Relaxed structures: P4/mmm FePt(101) on P42/mnm MgF2(101)

2 cells of FePt(101) on 1 of MgF2(101), with [10-1] along [010]; the film is strained by +0.7% and −0.4% in the plane and −0.2% along its normal. The learned potential PET-MAD placed the film on the substrate, for up to three pairs of terminations. DFT then relaxed up to 6 Å on each side of the interface, with the rest of the substrate held and the rest of the film rigid, and the same atoms of each slab alone.

The strained slab of P4/mmm FePt(101) alone (12 Fe and 12 Pt atoms), relaxed in r2SCAN+rVV10:
24
Lattice="4.5863 0 0 0 5.495 0 0 0 24" pbc="T T F"
Fe 4 1.321 6.398
Fe 4 4.068 6.398
Pt 1.719 2.694 6.666
Pt 1.719 5.442 6.666
Pt 4.08 2.694 8.61
Pt 4.08 5.442 8.61
Fe 1.765 1.321 8.844
Fe 1.765 4.068 8.844
Fe 0.257 1.321 10.847
Fe 0.257 4.068 10.847
Pt 2.57 2.694 10.935
Pt 2.57 5.442 10.935
Fe 3.201 1.321 13.096
Pt 0.908 2.694 13.096
Fe 3.201 4.068 13.096
Pt 0.908 5.442 13.096
Fe 1.592 1.321 15.289
Pt 3.885 2.694 15.289
Fe 1.592 4.068 15.289
Pt 3.885 5.442 15.289
Fe 4.569 1.321 17.482
Pt 2.276 2.694 17.482
Fe 4.569 4.068 17.482
Pt 2.276 5.442 17.482
